Relaxed structures from a DFT study of the aqueous cleavage of the Si-O bond of Si(OH)3-OSiH3 (a cluster model of SiO2) by acid hydrolysis with H3O⁺; 1 further explicit water

They can include metastable forms and fragments. Learned potentials proposed many of the starting structures.

The reactants' complex (11 H, 6 O and 2 Si atoms, charge +1, singlet), relaxed in B3LYP-D4 in a continuum of water:
19
pbc="F F F"
O -0.255 -0.713 -1.363
Si -1.303 -0.007 -0.319
O -2.785 0.234 -0.946
O -0.528 1.408 0.02
O -1.547 -0.894 1
Si -1.006 -1.652 2.364
O 2.38 -0.041 -1.678
O 2.064 1.806 -0.098
H -0.458 -1.597 -1.709
H -2.877 0.727 -1.776
H -1.002 2.1 0.509
H -0.098 -2.759 1.983
H -2.186 -2.183 3.081
H -0.284 -0.678 3.215
H 2.574 0.267 -2.579
H 2.298 1.005 -0.808
H 1.446 -0.364 -1.692
H 1.068 1.725 0.043
H 2.5 1.615 0.752

The products' complex (11 H, 6 O and 2 Si atoms, charge +1, singlet), relaxed in B3LYP-D4 in a continuum of water:
19
pbc="F F F"
O 2.065 1.258 2.554
Si 0.97 0.232 1.93
O -0.141 0.968 0.972
O 1.625 -0.86 0.882
O -0.956 0.22 -1.48
Si -2.495 0.306 -2.126
O 0.342 -0.469 3.254
O 1.02 -1.301 -1.595
H 2.578 1.828 1.962
H 1.335 -1.158 -0.637
H 2.294 -1.483 1.211
H -2.886 1.724 -2.303
H -3.465 -0.371 -1.234
H -2.411 -0.384 -3.43
H -0.354 -1.138 3.158
H -0.647 1.715 1.329
H -0.757 0.565 -0.57
H 1.711 -0.958 -2.192
H 0.172 -0.695 -1.683

An intermediate (11 H, 6 O and 2 Si atoms, charge +1, singlet), relaxed in B3LYP-D4 in a continuum of water:
19
pbc="F F F"
O 0.463 -0.958 1.654
Si -0.351 0.173 0.787
O 0.144 1.739 0.761
O -1.782 -0.214 0.082
O 0.56 -0.342 -0.69
Si 1.916 -1.383 -0.775
O -1.27 0.718 2.471
O -0.3 0.489 -2.867
H 0.45 -0.926 2.621
H 0.739 1.999 0.042
H -2.601 0.021 0.542
H 1.509 -2.752 -0.412
H 2.971 -0.855 0.107
H 2.315 -1.307 -2.195
H -1.911 0.114 2.887
H 0.179 0.022 -1.617
H -1.662 1.609 2.496
H -1.27 0.423 -2.907
H -0.101 1.433 -2.987
